Relaxed structures from a DFT study of one Kr atom in amorphous silicon oxycarbide with 9% C and no H (modelled as Si42C10O64)

They can include metastable forms, forms that only their symmetry keeps from distorting, and reference structures, such as a clean host or a free molecule. Many lattices were held, and may come from another functional. Learned potentials proposed many of the starting structures, and made any amorphous part.

A cell of the film with one added Kr (10 C, 1 Kr, 64 O and 42 Si atoms), relaxed in r2SCAN+rVV10:
117
Lattice="11.471 -0.129 0.153 -0.1281 11.8684 0.2918 0.1527 0.2932 11.757" pbc="T T T"
Si 3.896 5.397 0.279
O 10.332 5.034 0.417
O 3.345 6.893 0.432
O 7.367 7.138 0.364
Si 11.146 6.389 0.538
O 10.116 7.542 1.082
Si 3.739 8.255 1.203
O 6.821 0.221 1.353
O 8.414 3.699 1.433
O 0.84 6.322 1.476
O 4.14 4.667 1.719
O 5.284 8.075 1.742
Si 6.768 7.363 1.862
Kr 2.847 0.173 2
O 2.542 8.282 2.334
Si 8.252 4.665 2.745
Si 1.307 7.227 2.718
Si 9.701 7.354 2.663
C 6.643 5.711 2.784
O 9.485 5.731 2.87
Si 5.087 4.766 3.056
C 8.034 8.035 3.227
Si 6.841 11.728 3.24
O 8.26 10.917 3.391
O 5.502 3.312 3.641
C 11.285 7.971 3.561
O 5.63 10.626 3.583
O -0.027 11.436 3.553
O 1.79 6.059 3.744
O 8.442 3.598 3.95
Si 0.011 9.881 4.056
O 10.281 1.54 4.16
Si 6.853 6.865 4.22
O 4.267 5.499 4.279
Si 8.382 9.543 4.304
Si 0.062 0.703 4.461
C 7.157 1.113 4.467
O 5.62 7.938 4.466
Si 8.812 2.168 4.616
O 4.215 1.344 4.709
O 1.567 1.26 4.785
Si 2.95 6.211 4.848
Si 5.589 9.546 4.83
Si 5.574 2.24 4.865
O 1.443 9.911 4.923
O 3.02 7.813 5.109
C 9.964 9.462 5.24
Si 10.669 7.695 5.347
O 7.117 5.916 5.518
O 9.681 6.416 5.62
Si 2.916 1.262 5.694
C 7.143 9.823 5.706
Si 1.974 8.759 5.936
O 4.429 9.946 5.893
O 9.156 2.566 6.147
Si 7.181 11.642 6.132
O 2.46 5.608 6.275
O 11.102 11.729 6.343
O 5.374 3.007 6.374
Si 8.355 6.111 6.542
C 0.494 7.846 6.498
Si 9.898 10.68 6.628
O 2.864 2.574 6.662
O 6.09 0.109 6.836
O 8.645 11.701 6.841
O 3.233 11.988 7.106
Si 1.272 6.274 7.16
O 8.059 7.561 7.204
Si 7.059 8.799 7.273
O 11.507 5.102 7.376
O 5.511 8.213 7.436
O 2.732 9.013 7.37
Si 4.313 9.329 7.445
Si 4.177 2.919 7.576
Si 9.002 2.959 7.675
C 8.688 4.832 7.852
O 10.085 9.75 7.93
Si 4.617 11.968 8.04
Si 11.006 8.436 8.1
O 7.755 2.079 8.233
Si 10.307 5.527 8.401
O 10.32 2.589 8.591
O 3.57 4.021 8.642
O 1.84 6.665 8.646
O 10.195 7.126 8.642
O 7.355 9.662 8.639
C 4.843 1.599 8.772
C 4.646 10.384 8.98
O 0.549 9.037 9.081
Si 6.519 2.289 9.261
O 6.328 3.924 9.271
Si 7.595 4.95 9.358
O 7.205 6.504 9.56
O 1.203 3.319 9.671
Si 1.49 7.877 9.688
O 10.787 4.868 9.768
Si 6.248 9.929 9.805
Si 11.075 3.273 9.867
Si 2.732 3.735 10.025
O 2.746 8.738 10.137
Si 3.889 1.087 10.326
Si 3.435 10.163 10.424
O 2.741 11.664 10.443
O 5.851 8.504 10.498
O 7.059 1.724 10.703
O 8.347 4.501 10.706
O 0.614 7.215 10.832
O 3.198 2.424 10.861
Si 6.505 7.091 10.883
O 6.78 10.95 10.977
O 2.993 4.942 11.067
O 10.335 2.895 11.281
O 5.5 5.91 11.342
Si 6.523 0.437 11.546
O 4.923 0.571 11.456
Si 9.44 4.163 11.839
O 3.884 9.856 11.991

A cell of the film with one added Kr (10 C, 1 Kr, 64 O and 42 Si atoms), relaxed in r2SCAN+rVV10:
117
Lattice="11.471 -0.129 0.153 -0.1281 11.8684 0.2918 0.1527 0.2932 11.757" pbc="T T T"
Si 3.896 5.4 0.319
O 7.372 7.127 0.384
O 10.378 4.975 0.466
O 3.359 6.902 0.48
Si 11.16 6.354 0.554
O 10.115 7.496 1.093
Si 3.765 8.286 1.209
O 6.807 0.212 1.389
O 8.417 3.676 1.445
O 0.867 6.338 1.485
O 4.134 4.673 1.764
O 5.3 8.079 1.771
Si 6.777 7.347 1.883
O 2.53 8.394 2.294
Si 1.353 7.285 2.69
Si 9.709 7.321 2.678
Si 8.25 4.631 2.763
C 6.651 5.689 2.801
O 9.479 5.702 2.894
Si 5.099 4.75 3.092
C 8.044 8.012 3.246
Si 6.824 11.702 3.269
O 8.243 10.891 3.409
O 0.032 11.401 3.532
C 11.301 7.946 3.57
O 5.615 10.597 3.607
O 5.505 3.286 3.657
O 1.997 6.171 3.66
O 8.435 3.541 3.952
Si 0.028 9.854 4.056
O 10.196 1.379 4.18
Si 6.864 6.841 4.238
Kr 0.223 4.052 4.283
Si 8.383 9.521 4.321
O 4.341 5.474 4.363
Si 0.058 0.641 4.463
C 7.128 1.077 4.495
O 5.632 7.916 4.49
Si 8.778 2.108 4.635
O 4.192 1.323 4.703
O 1.565 1.203 4.784
Si 5.555 2.21 4.879
Si 3.032 6.247 4.875
Si 5.59 9.524 4.859
O 1.456 9.88 4.929
O 3.084 7.833 5.199
C 9.975 9.448 5.24
Si 10.681 7.684 5.36
O 7.133 5.892 5.534
Si 2.905 1.236 5.703
O 9.687 6.413 5.651
C 7.146 9.8 5.732
O 4.441 9.946 5.927
Si 1.982 8.761 5.975
O 9.133 2.535 6.16
Si 7.176 11.617 6.163
O 2.446 5.608 6.253
O 5.353 2.966 6.394
O 11.121 11.678 6.357
C 0.501 7.837 6.517
Si 8.36 6.099 6.568
Si 9.897 10.654 6.637
O 2.843 2.55 6.674
O 8.65 11.681 6.852
O 3.242 11.98 7.125
Si 1.284 6.27 7.174
O 8.047 7.542 7.234
O 5.972 11.96 7.176
O 0.056 5.222 7.268
Si 7.052 8.783 7.306
O 2.719 9.049 7.413
O 5.499 8.204 7.468
Si 4.308 9.329 7.474
Si 4.155 2.895 7.596
Si 8.997 2.938 7.689
C 8.692 4.815 7.871
O 10.067 9.72 7.939
Si 11 8.417 8.117
Si 4.616 11.959 8.072
O 7.755 2.066 8.275
Si 10.31 5.509 8.425
O 10.327 2.575 8.594
O 3.559 4.01 8.656
O 1.87 6.675 8.652
O 10.191 7.107 8.658
O 7.342 9.654 8.671
C 4.831 1.589 8.81
C 4.635 10.375 9.007
O 0.534 9.021 9.103
Si 6.51 2.281 9.293
O 6.33 3.917 9.299
Si 7.6 4.938 9.382
O 7.202 6.489 9.582
O 1.201 3.323 9.69
Si 1.485 7.868 9.708
O 10.773 4.848 9.796
Si 6.232 9.921 9.836
Si 11.071 3.254 9.88
Si 2.727 3.743 10.049
O 2.716 8.745 10.196
Si 3.875 1.092 10.376
Si 3.429 10.167 10.442
O 5.85 8.489 10.522
O 2.735 11.666 10.475
O 7.026 1.718 10.742
O 8.356 4.504 10.733
O 0.606 7.171 10.83
O 3.182 2.434 10.893
Si 6.507 7.077 10.906
O 6.731 10.956 11.01
O 2.998 4.952 11.091
O 10.325 2.862 11.286
O 5.501 5.901 11.378
Si 6.481 0.439 11.593
O 4.877 0.601 11.551
Si 9.451 4.14 11.858
O 3.939 9.874 11.986

A cell of the film with one added Kr (10 C, 1 Kr, 64 O and 42 Si atoms), relaxed in r2SCAN+rVV10:
117
Lattice="11.471 -0.129 0.153 -0.1281 11.8684 0.2918 0.1527 0.2932 11.757" pbc="T T T"
Si 3.913 5.423 0.242
O 7.383 7.169 0.326
O 10.35 5.049 0.386
O 3.364 6.919 0.399
Si 11.16 6.407 0.5
O 10.129 7.559 1.042
Si 3.755 8.282 1.169
O 6.83 0.258 1.328
O 8.422 3.727 1.397
O 0.859 6.347 1.434
O 4.159 4.691 1.682
O 5.302 8.105 1.706
Si 6.785 7.392 1.824
O 2.559 8.306 2.301
Si 9.717 7.379 2.624
Si 8.268 4.691 2.711
C 6.66 5.74 2.749
Si 1.324 7.249 2.678
O 9.501 5.756 2.836
Si 5.106 4.793 3.02
C 8.052 8.065 3.189
Si 6.854 11.758 3.211
O 8.273 10.946 3.352
C 11.303 7.996 3.517
O 0.039 11.462 3.481
O 5.53 3.343 3.61
O 5.642 10.657 3.553
O 1.805 6.082 3.705
O 8.467 3.622 3.913
Si 0.04 9.909 4.001
O 10.301 1.556 4.112
O 4.282 5.521 4.242
Si 6.869 6.895 4.182
Si 8.401 9.573 4.265
Si 0.096 0.726 4.394
C 7.176 1.139 4.435
O 5.638 7.968 4.43
O 4.238 1.364 4.649
Si 8.835 2.19 4.577
O 1.604 1.28 4.711
Si 5.594 2.263 4.826
Si 2.964 6.231 4.811
Si 5.607 9.575 4.798
O 1.467 9.929 4.877
O 3.04 7.832 5.075
C 9.99 9.501 5.188
Si 10.686 7.728 5.304
O 7.131 5.949 5.483
Si 2.941 1.284 5.636
O 9.692 6.454 5.583
C 7.163 9.853 5.673
Si 1.992 8.781 5.896
O 4.445 9.971 5.861
O 9.172 2.586 6.11
Si 7.201 11.671 6.103
O 2.469 5.627 6.236
O 5.387 3.015 6.342
O 11.133 11.757 6.28
Si 8.368 6.145 6.507
C 0.509 7.872 6.456
O 2.878 2.593 6.61
Si 9.926 10.715 6.578
O 3.385 0.148 6.765
O 6.111 0.132 6.812
O 8.671 11.732 6.8
Si 1.283 6.297 7.12
O 0.045 5.258 7.187
O 8.075 7.594 7.173
Si 7.076 8.833 7.245
O 2.746 9.035 7.332
O 5.529 8.243 7.405
Si 4.325 9.353 7.41
Si 4.182 2.934 7.539
Si 9.01 2.985 7.637
C 8.697 4.861 7.813
O 10.11 9.784 7.88
Si 4.63 11.992 8.007
Si 11.022 8.465 8.056
O 7.766 2.107 8.208
Si 10.315 5.557 8.363
O 10.33 2.617 8.552
O 3.575 4.04 8.6
O 1.853 6.69 8.606
O 10.208 7.157 8.601
O 7.364 9.698 8.614
C 4.847 1.619 8.75
C 4.647 10.408 8.945
O 0.563 9.063 9.041
Si 6.523 2.317 9.23
O 6.336 3.953 9.234
Si 7.603 4.979 9.321
O 7.216 6.534 9.521
O 1.207 3.36 9.628
Si 1.5 7.9 9.649
O 10.787 4.897 9.732
Si 11.079 3.303 9.829
Si 6.246 9.96 9.773
Si 2.736 3.766 9.985
O 2.754 8.759 10.109
Si 3.888 1.116 10.315
Si 3.441 10.186 10.393
O 2.75 11.687 10.419
O 5.86 8.532 10.465
O 7.041 1.754 10.679
O 8.354 4.532 10.671
O 3.184 2.454 10.826
Si 6.52 7.12 10.846
O 0.621 7.235 10.789
O 3.012 4.973 11.025
O 6.737 10.992 10.953
O 10.338 2.92 11.241
O 5.518 5.936 11.307
Si 6.497 0.477 11.534
O 4.891 0.629 11.492
Kr 10.237 11.141 11.518
Si 9.448 4.189 11.802
O 3.89 9.885 11.961

A cell of the film with one added Kr (10 C, 1 Kr, 64 O and 42 Si atoms), relaxed in r2SCAN+rVV10:
117
Lattice="11.7218 -0.2661 -0.0354 -0.2665 11.6506 -0.3247 -0.0356 -0.3248 11.7668" pbc="T T T"
Si 9.344 10.248 -0.114
O 9.822 6.56 0.358
O 7.288 6.346 0.942
Si 1.511 8.664 0.968
Si 8.971 3.24 1.123
O 10.189 2.166 1.183
O 1.461 10.218 1.391
Si 1.721 0.158 1.548
Si 6.45 1.577 1.51
O 2.932 8.037 1.518
O 9.251 10.094 1.502
Si 8.809 6.287 1.627
O 0.248 7.971 1.709
O 7.625 2.625 1.754
O 6.939 0.146 2.066
O 0.392 0.868 2.126
O 2.935 0.844 2.301
Si 11.169 1.831 2.403
O 5.181 2.038 2.391
C 9.214 4.607 2.426
O 0.12 3.554 2.824
C 9.247 7.555 2.903
Si 8.682 9.423 2.878
Si 11.123 7.449 3.036
O 7.048 9.673 3.009
Si 3.316 8.024 3.097
Si 6.254 11.096 3.146
Si 4.164 1.129 3.276
O 4.631 11.337 3.259
Si 10.883 4.468 3.42
O 11.544 5.94 3.536
O 10.146 1.382 3.571
O 4.792 8.449 3.62
O 2.958 6.59 3.754
O 2.418 9.152 3.757
O 6.846 7.05 3.907
O 9.24 10.298 4.138
Si 8.486 4.008 4.178
O -0.138 8.804 4.172
O 1.127 11.225 4.284
O 7.624 2.64 4.359
Si 8.376 6.86 4.444
O 3.718 1.993 4.585
Si 1.176 9.63 4.597
O 7.014 0.166 4.844
Si 5.715 7.804 4.789
C 10.174 3.773 4.995
Si 10.447 1.986 5.056
O 0.294 1.878 5.335
O 2.826 4.533 5.266
Si 3.122 6.13 5.313
O 5.335 3.934 5.351
Si 7.587 1.503 5.536
C 8.015 5.296 5.489
O 8.988 7.944 5.472
Si 3.845 3.291 5.558
Si 9.395 10.92 5.634
Si 0.758 0.415 5.82
C 4.854 6.629 5.897
O 6.537 8.743 5.883
O 10.975 10.878 5.988
Si 6.095 5.194 6.088
C 9.273 1.07 6.156
O 1.452 9.468 6.17
O 2.056 6.933 6.283
Si 9.563 4.55 6.572
Si 8.024 8.594 6.588
O 6.673 2.094 6.752
O 8.595 10.082 6.799
O 1.724 0.611 7.08
O 3.533 2.881 7.096
Si 2.029 8.344 7.15
O 10.859 5.262 7.364
O 3.599 8.656 7.516
Si 4.593 7.376 7.594
O 8.224 7.486 7.773
Si 9.681 1.658 7.863
C 6.255 4.878 7.929
Si 7.035 3.157 7.952
C 8.892 3.382 7.961
O 1.343 4.09 8.033
O 11.316 1.578 8.06
Si 2.681 3.242 8.439
O 3.775 6.23 8.435
Si 0.973 1.019 8.457
O 5.945 7.562 8.491
O 1.122 8.424 8.481
Si 0.146 5.018 8.615
Si 7.205 6.45 8.55
O 0.432 11.325 8.996
O 9.068 0.765 9.085
Si 4.758 5.151 9.143
O 2.063 1.956 9.205
O 6.46 2.415 9.289
O 1.003 6.102 9.443
O 3.767 3.909 9.457
Si 9.205 4.054 9.706
O 10.84 4.185 9.734
Si 0.618 7.619 9.79
O 10.723 7.368 9.9
C 8.184 5.777 10.013
O 5.391 5.87 10.498
Si 9.455 1.001 10.667
Si 9.383 7.033 10.745
O 11.079 0.941 10.795
Si 6.864 2.505 10.846
Si 0.289 -0.119 10.87
C 8.71 2.722 11.008
O 8.72 8.515 11.048
O 1.355 8.131 11.137
Kr 4.73 9.653 11.066
O 10.873 10.05 11.164
Si 6.775 5.422 11.261
O 8.873 -0.339 11.456
O 6.353 3.878 11.534
O 1.644 0.114 11.718
O 6.183 1.271 11.663

A cell of the film with one added Kr (10 C, 1 Kr, 64 O and 42 Si atoms), relaxed in r2SCAN+rVV10:
117
Lattice="11.7218 -0.2661 -0.0354 -0.2665 11.6506 -0.3247 -0.0356 -0.3248 11.7668" pbc="T T T"
Si 9.346 10.248 -0.112
O 9.818 6.556 0.36
Kr 2.743 4.478 0.899
O 7.283 6.343 0.943
Si 1.515 8.665 0.963
Si 8.965 3.237 1.124
O 10.183 2.163 1.185
O 1.446 10.218 1.387
Si 1.713 0.158 1.549
Si 6.444 1.573 1.505
O 2.949 8.062 1.51
O 9.256 10.096 1.504
Si 8.805 6.285 1.628
O 0.262 7.956 1.706
O 7.62 2.619 1.754
O 6.927 0.139 2.058
O 0.385 0.866 2.129
O 2.93 0.837 2.303
Si 11.161 1.827 2.406
O 5.175 2.036 2.388
C 9.208 4.604 2.428
O 0.109 3.547 2.832
C 9.25 7.554 2.901
Si 8.685 9.423 2.879
Si 11.128 7.444 3.03
O 7.051 9.674 3.008
Si 3.323 8.038 3.092
Si 6.252 11.094 3.144
Si 4.16 1.128 3.275
O 4.629 11.337 3.261
Si 10.877 4.466 3.423
O 11.543 5.935 3.535
O 10.137 1.378 3.574
O 4.798 8.459 3.622
O 2.961 6.603 3.745
O 2.423 9.163 3.753
O 6.848 7.053 3.905
O 9.24 10.295 4.141
Si 8.481 4.008 4.179
O -0.133 8.802 4.162
O 1.122 11.228 4.282
O 7.62 2.639 4.359
Si 8.378 6.86 4.445
O 3.713 1.996 4.578
Si 1.177 9.633 4.592
O 7.015 0.165 4.841
Si 5.718 7.807 4.788
C 10.168 3.772 4.998
Si 10.442 1.985 5.058
O 2.826 4.539 5.25
O 0.29 1.879 5.336
O 5.333 3.936 5.348
Si 3.123 6.135 5.303
Si 7.583 1.502 5.536
Si 3.841 3.295 5.548
C 8.012 5.297 5.489
O 8.991 7.941 5.474
Si 9.394 10.919 5.636
Si 0.755 0.416 5.821
C 4.854 6.631 5.894
O 6.541 8.743 5.883
O 10.973 10.879 5.99
Si 6.093 5.196 6.086
C 9.269 1.069 6.159
O 1.448 9.467 6.166
O 2.053 6.933 6.274
Si 9.559 4.55 6.573
Si 8.027 8.592 6.589
O 6.669 2.093 6.751
O 8.597 10.08 6.802
O 1.722 0.612 7.08
O 3.522 2.883 7.083
Si 2.024 8.342 7.145
O 10.854 5.262 7.366
O 3.594 8.654 7.513
Si 4.59 7.376 7.592
O 8.223 7.485 7.775
Si 9.677 1.657 7.864
C 6.254 4.879 7.925
Si 7.032 3.157 7.951
C 8.888 3.382 7.962
O 1.338 4.09 8.03
O 11.313 1.578 8.06
Si 2.678 3.243 8.43
O 3.772 6.228 8.429
Si 0.971 1.02 8.456
O 5.941 7.561 8.491
O 1.115 8.416 8.475
Si 0.142 5.016 8.617
Si 7.202 6.449 8.551
O 0.432 11.328 8.997
O 9.065 0.765 9.087
Si 4.757 5.15 9.137
O 2.061 1.958 9.202
O 6.456 2.417 9.288
O 3.771 3.904 9.442
O 1.002 6.097 9.447
Si 9.2 4.053 9.707
O 10.836 4.183 9.736
Si 0.617 7.616 9.789
O 10.723 7.365 9.904
C 8.181 5.776 10.014
O 5.387 5.865 10.495
Si 9.453 1.002 10.669
Si 9.382 7.031 10.747
O 11.076 0.945 10.795
Si 6.858 2.502 10.846
Si 0.287 -0.114 10.871
C 8.705 2.721 11.009
O 1.36 8.131 11.132
O 8.723 8.514 11.053
O 10.874 10.052 11.163
Si 6.77 5.419 11.261
O 8.874 -0.34 11.458
O 6.346 3.875 11.537
O 1.641 0.122 11.721
O 6.177 1.267 11.659

A cell of the film with one added Kr (10 C, 1 Kr, 64 O and 42 Si atoms), relaxed in r2SCAN+rVV10:
117
Lattice="11.7218 -0.2661 -0.0354 -0.2665 11.6506 -0.3247 -0.0356 -0.3248 11.7668" pbc="T T T"
Si 9.346 10.249 -0.11
O 9.822 6.559 0.359
O 7.289 6.356 0.944
Si 1.514 8.669 0.962
Si 8.982 3.238 1.128
O 10.209 2.174 1.184
O 1.459 10.221 1.391
Si 6.459 1.572 1.521
O 2.942 8.05 1.508
O 9.252 10.095 1.506
Si 1.727 0.161 1.55
Si 8.809 6.288 1.629
O 0.256 7.967 1.704
O 7.646 2.606 1.767
O 6.932 0.131 2.064
O 0.404 0.874 2.137
O 2.95 0.841 2.295
Si 11.18 1.837 2.409
O 5.195 2.035 2.41
C 9.216 4.608 2.43
O 0.128 3.56 2.832
C 9.25 7.555 2.904
Si 8.685 9.422 2.882
Si 11.127 7.45 3.03
O 7.051 9.668 3.018
Si 3.32 8.023 3.089
Si 6.254 11.089 3.152
Si 4.17 1.123 3.282
O 4.631 11.328 3.266
Si 10.887 4.472 3.425
O 11.547 5.944 3.539
O 10.15 1.388 3.572
O 4.793 8.445 3.618
O 2.961 6.585 3.738
O 2.419 9.146 3.754
O 6.849 7.048 3.906
O 9.242 10.3 4.139
Si 8.49 4.008 4.182
O -0.14 8.813 4.16
O 1.135 11.227 4.287
O 7.625 2.642 4.368
Si 8.378 6.861 4.446
O 3.716 1.981 4.591
Si 1.177 9.631 4.591
O 7.014 0.166 4.846
Si 5.714 7.799 4.787
C 10.177 3.774 5
Si 10.45 1.987 5.059
O 0.297 1.877 5.339
O 2.828 4.522 5.251
Si 3.12 6.12 5.297
O 5.337 3.921 5.356
Si 7.586 1.502 5.542
C 8.016 5.296 5.49
O 8.985 7.945 5.475
Si 3.845 3.282 5.558
Si 9.396 10.92 5.636
Si 0.761 0.414 5.824
C 4.852 6.616 5.887
O 6.532 8.739 5.884
O 10.976 10.876 5.989
Si 6.095 5.187 6.085
C 9.274 1.07 6.158
O 1.443 9.457 6.164
O 2.043 6.915 6.263
Si 9.565 4.552 6.575
Si 8.019 8.595 6.589
O 6.675 2.086 6.764
O 8.591 10.084 6.798
O 1.724 0.609 7.086
O 3.526 2.879 7.097
Si 2.017 8.324 7.135
O 10.857 5.267 7.37
O 3.587 8.626 7.492
Si 4.587 7.357 7.585
O 8.218 7.49 7.777
Si 9.678 1.658 7.864
C 6.257 4.876 7.925
Si 7.039 3.158 7.957
C 8.894 3.383 7.964
O 1.343 4.097 8.03
O 11.312 1.574 8.061
Si 2.676 3.243 8.44
O 3.772 6.21 8.427
Si 0.969 1.018 8.46
O 5.934 7.555 8.488
O 1.115 8.409 8.469
Si 0.146 5.019 8.619
Si 7.201 6.449 8.551
O 0.431 11.323 8.998
O 9.064 0.766 9.087
Si 4.76 5.14 9.141
O 2.045 1.966 9.211
Kr 4.53 -0.298 9.302
O 6.466 2.436 9.304
O 3.769 3.898 9.458
O 1.003 6.098 9.455
Si 9.206 4.054 9.709
O 10.841 4.183 9.737
Si 0.618 7.618 9.789
O 10.723 7.368 9.902
C 8.183 5.777 10.014
O 5.392 5.858 10.496
Si 9.455 1.002 10.668
Si 9.383 7.033 10.747
O 11.079 0.94 10.792
Si 0.29 -0.118 10.873
Si 6.869 2.511 10.861
C 8.715 2.722 11.015
O 1.358 8.142 11.13
O 8.723 8.516 11.052
O 10.876 10.052 11.169
Si 6.777 5.423 11.265
O 8.876 -0.338 11.46
O 6.362 3.881 11.558
O 1.644 0.12 11.721
O 6.189 1.278 11.676

A cell of the film with one added Kr (10 C, 1 Kr, 64 O and 42 Si atoms), relaxed in r2SCAN+rVV10:
117
Lattice="11.7218 -0.2661 -0.0354 -0.2665 11.6506 -0.3247 -0.0356 -0.3248 11.7668" pbc="T T T"
Si 9.339 10.25 -0.114
O 9.817 6.563 0.36
O 7.285 6.369 0.943
Si 1.509 8.673 0.962
Si 8.988 3.233 1.124
O 10.238 2.197 1.171
O 1.458 10.226 1.39
Si 1.73 0.166 1.546
Si 6.462 1.559 1.515
O 2.936 8.052 1.506
O 9.241 10.096 1.502
Si 8.804 6.292 1.629
O 0.25 7.974 1.706
O 7.673 2.562 1.764
O 6.91 0.107 2.049
O 0.417 0.886 2.143
O 2.963 0.845 2.278
Si 11.193 1.851 2.407
O 5.209 2.036 2.415
C 9.209 4.608 2.427
O 0.137 3.573 2.841
C 9.246 7.559 2.904
Si 8.68 9.424 2.881
Si 11.121 7.457 3.032
O 7.046 9.665 3.026
Si 3.315 8.024 3.087
Si 6.246 11.085 3.151
Si 4.173 1.128 3.279
O 4.624 11.331 3.276
Si 10.884 4.478 3.426
O 11.54 5.951 3.541
O 10.151 1.401 3.56
O 4.79 8.448 3.616
O 2.957 6.587 3.738
O 2.414 9.147 3.752
O 6.843 7.047 3.907
O 9.242 10.304 4.133
Si 8.486 4.012 4.181
O -0.144 8.818 4.162
O 1.135 11.229 4.282
O 7.621 2.648 4.367
Si 8.374 6.864 4.447
O 3.71 1.991 4.582
Si 1.175 9.634 4.591
O 7.016 0.172 4.837
Si 5.711 7.803 4.786
C 10.174 3.779 4.999
Si 10.448 1.992 5.052
O 0.295 1.881 5.333
O 2.823 4.529 5.255
Si 3.116 6.126 5.298
O 5.333 3.929 5.351
Si 7.585 1.506 5.539
C 8.014 5.3 5.49
O 8.981 7.948 5.476
Si 3.841 3.289 5.554
Si 9.396 10.923 5.63
Si 0.76 0.418 5.817
C 4.847 6.624 5.89
O 6.53 8.742 5.881
O 10.976 10.88 5.982
Si 6.092 5.193 6.083
C 9.275 1.074 6.151
O 1.445 9.462 6.164
O 2.041 6.922 6.265
Si 9.564 4.554 6.575
Si 8.016 8.6 6.589
O 6.676 2.09 6.763
O 8.595 10.087 6.793
O 1.724 0.609 7.079
O 3.526 2.879 7.091
Si 2.011 8.329 7.139
O 10.86 5.264 7.37
O 3.579 8.631 7.513
Si 4.579 7.359 7.591
O 8.21 7.497 7.779
Si 9.681 1.66 7.859
C 6.256 4.879 7.92
Si 7.038 3.165 7.954
C 8.894 3.385 7.963
O 1.342 4.088 8.04
O 11.316 1.574 8.058
Si 2.679 3.236 8.438
O 3.766 6.206 8.426
Si 0.971 1.012 8.456
Si 7.198 6.449 8.55
O 5.926 7.546 8.495
O 1.101 8.411 8.467
Si 0.146 5.017 8.622
Kr 5.657 10.922 8.563
O 0.431 11.318 8.995
O 9.062 0.769 9.079
Si 4.758 5.136 9.138
O 2.06 1.949 9.204
O 6.457 2.46 9.308
O 3.771 3.893 9.456
O 1.002 6.099 9.455
Si 9.204 4.053 9.709
O 10.839 4.183 9.739
Si 0.611 7.618 9.789
O 10.717 7.367 9.902
C 8.179 5.776 10.015
O 5.389 5.846 10.497
Si 9.451 1.001 10.66
Si 9.377 7.034 10.746
O 11.074 0.937 10.783
Si 0.284 -0.121 10.868
Si 6.866 2.517 10.864
C 8.712 2.72 11.012
O 8.716 8.518 11.046
O 1.351 8.144 11.13
O 10.869 10.052 11.168
Si 6.775 5.424 11.27
O 8.87 -0.335 11.457
O 6.372 3.881 11.583
O 1.638 0.12 11.717
O 6.178 1.281 11.671

A cell of the film with one added Kr (10 C, 1 Kr, 64 O and 42 Si atoms), relaxed in r2SCAN+rVV10:
117
Lattice="11.7218 -0.2661 -0.0354 -0.2665 11.6506 -0.3247 -0.0356 -0.3248 11.7668" pbc="T T T"
Si 9.37 10.272 -0.11
O 9.839 6.58 0.361
O 7.305 6.364 0.944
Kr 2.908 4.38 0.998
Si 1.534 8.684 0.965
Si 8.976 3.265 1.129
O 10.178 2.172 1.197
O 1.46 10.236 1.394
Si 6.457 1.608 1.51
O 2.966 8.08 1.514
O 9.282 10.118 1.507
Si 1.73 0.176 1.555
Si 8.826 6.308 1.63
O 0.281 7.974 1.706
O 7.616 2.674 1.754
O 6.96 0.182 2.069
O 0.398 0.886 2.122
O 2.942 0.851 2.321
Si 11.173 1.845 2.407
O 5.184 2.057 2.39
C 9.231 4.629 2.431
O 0.124 3.567 2.823
C 9.271 7.577 2.904
Si 8.708 9.447 2.881
Si 11.149 7.464 3.032
O 7.074 9.701 3.004
Si 3.343 8.059 3.095
Si 6.279 11.123 3.147
Si 4.178 1.146 3.283
O 4.655 11.358 3.262
Si 10.899 4.487 3.422
O 10.162 1.395 3.584
O -0.155 6.222 3.572
O 4.819 8.477 3.621
O 2.977 6.626 3.752
O 2.447 9.189 3.756
O 6.87 7.075 3.907
O 9.262 10.318 4.145
Si 8.504 4.03 4.182
O -0.11 8.824 4.162
O 1.141 11.251 4.286
O 7.645 2.66 4.36
Si 8.399 6.883 4.447
O 3.737 2.013 4.59
Si 1.198 9.656 4.593
O 7.038 0.187 4.849
Si 5.738 7.828 4.789
C 10.192 3.794 4.999
Si 10.467 2.008 5.064
O 0.315 1.903 5.343
O 2.848 4.559 5.254
Si 3.143 6.156 5.308
O 5.355 3.959 5.351
Si 7.607 1.526 5.54
C 8.034 5.319 5.491
O 9.011 7.965 5.476
Si 3.864 3.316 5.555
Si 9.415 10.943 5.64
Si 0.777 0.439 5.826
C 4.875 6.653 5.896
O 6.561 8.766 5.883
O 10.994 10.902 5.995
Si 6.115 5.218 6.089
C 9.293 1.093 6.165
O 1.468 9.488 6.167
O 2.074 6.953 6.28
Si 9.582 4.573 6.575
Si 8.046 8.616 6.59
O 6.691 2.119 6.752
O 8.616 10.104 6.804
O 1.745 0.634 7.085
O 3.547 2.909 7.092
Si 2.045 8.365 7.147
O 10.877 5.285 7.368
O 3.615 8.678 7.513
Si 4.611 7.4 7.593
O 8.245 7.509 7.776
Si 9.701 1.681 7.87
C 6.276 4.902 7.929
Si 7.055 3.18 7.954
C 8.911 3.406 7.965
O 1.361 4.115 8.035
O 11.337 1.604 8.066
Si 2.7 3.269 8.438
O 3.794 6.253 8.432
Si 0.994 1.045 8.461
O 5.963 7.587 8.49
O 1.137 8.442 8.478
Si 0.164 5.041 8.62
Si 7.224 6.474 8.552
O 0.453 11.354 9.002
O 9.093 0.79 9.095
Si 4.779 5.176 9.142
O 2.084 1.983 9.207
O 6.48 2.433 9.287
O 1.023 6.122 9.449
O 3.791 3.933 9.452
Si 9.222 4.079 9.71
O 10.858 4.209 9.739
Si 0.639 7.641 9.791
O 10.744 7.391 9.906
C 8.203 5.802 10.015
O 5.409 5.898 10.497
Si 9.478 1.028 10.677
Si 9.403 7.056 10.749
O 11.103 0.971 10.808
Si 6.88 2.525 10.845
Si 0.312 -0.09 10.877
C 8.727 2.747 11.013
O 1.382 8.155 11.134
O 8.744 8.539 11.055
O 10.897 10.076 11.165
Si 6.792 5.445 11.26
O 8.898 -0.316 11.461
O 6.364 3.901 11.524
O 1.668 0.139 11.726
O 6.196 1.293 11.663
